Relaxed crystal structures

CsGaF4 (P4/mmm), relaxed in r2SCAN:
{"group": "P4/mmm", "cell": {"a": 3.879, "c": 6.453}, "sites": [["Cs", "1d", 0.5, 0.5, 0.5], ["Ga", "1a", 0, 0, 0], ["F", "2f", 0, 0.5, 0], ["F", "2g", 0, 0, 0.283]]}

KGaF4 (P4/mmm), relaxed in r2SCAN:
{"group": "P4/mmm", "cell": {"a": 3.793, "c": 6.247}, "sites": [["K", "1d", 0.5, 0.5, 0.5], ["Ga", "1a", 0, 0, 0], ["F", "2f", 0, 0.5, 0], ["F", "2g", 0, 0, 0.2946]]}

CsGaF4 (Pmmn), relaxed in r2SCAN:
{"group": "Pmmn", "origin": 2, "cell": {"a": 7.67, "b": 7.7, "c": 6.477}, "sites": [["Cs", "2a", 0.25, 0.25, 0.5132], ["Cs", "2b", 0.25, 0.75, 0.5505], ["Ga", "4c", 0, 0, 0], ["F", "4e", 0.25, 0.0265, 0.9568], ["F", "4f", 0.9764, 0.25, 0.0318], ["F", "8g", 0.0287, 0.9825, 0.2789]]}

GaSbF8 (C2/m), relaxed in r2SCAN:
{"group": "C2/m", "cell": {"a": 9.655, "b": 5.715, "c": 4.805, "beta": 92.04}, "sites": [["Ga", "2a", 0, 0, 0], ["Sb", "2d", 0, 0.5, 0.5], ["F", "4i", 0.1516, 0, 0.2018], ["F", "4i", 0.339, 0, 0.6956], ["F", "8j", 0.0748, 0.2619, 0.7488]]}

Na3GaF6 (P21/c), relaxed in r2SCAN:
{"group": "P2_1/n", "cell": {"a": 5.417, "b": 5.681, "c": 7.83, "beta": 90.54}, "sites": [["Ga", "2a", 0, 0, 0], ["Na", "2d", 0, 0, 0.5], ["Na", "4e", 0.5197, 0.9386, 0.2447], ["F", "4e", 0.1187, 0.0551, 0.2253], ["F", "4e", 0.7161, 0.1778, 0.0522], ["F", "4e", 0.1676, 0.2763, 0.9276]]}

FrGaF4 (P4/nmm), relaxed in r2SCAN:
{"group": "P4/nmm", "origin": 2, "cell": {"a": 7.774, "c": 6.578}, "sites": [["Fr", "2a", 0.75, 0.25, 0], ["Fr", "2c", 0.25, 0.25, 0.0525], ["Ga", "4e", 0, 0, 0.5], ["F", "8i", 0.25, 0.5017, 0.4652], ["F", "8j", 0.0222, 0.0222, 0.7745]]}

CsGaF4 (Pmmn), relaxed in PBEsol:
{"group": "Pmmn", "origin": 2, "cell": {"a": 7.676, "b": 7.706, "c": 6.449}, "sites": [["Cs", "2a", 0.25, 0.25, 0.5146], ["Cs", "2b", 0.25, 0.75, 0.5499], ["Ga", "4c", 0, 0, 0], ["F", "4e", 0.25, 0.0318, 0.9535], ["F", "4f", 0.9711, 0.25, 0.0349], ["F", "8g", 0.03, 0.982, 0.2809]]}

FrGaF4 (P-62m), relaxed in r2SCAN:
{"group": "P-62m", "cell": {"a": 9.725, "c": 3.899}, "sites": [["Fr", "3g", 0.5717, 0, 0.5], ["Ga", "3f", 0.2209, 0, 0], ["F", "3f", 0.8415, 0, 0], ["F", "3g", 0.2126, 0, 0.5], ["F", "6j", 0.4284, 0.1609, 0]]}

FrGaF4 (I41/a), relaxed in r2SCAN:
{"group": "I4_1/a", "origin": 2, "cell": {"a": 6.197, "c": 13.455}, "sites": [["Ga", "4a", 0, 0.25, 0.125], ["Fr", "4b", 0, 0.25, 0.625], ["F", "16f", 0.1231, 0.0476, 0.1997]]}
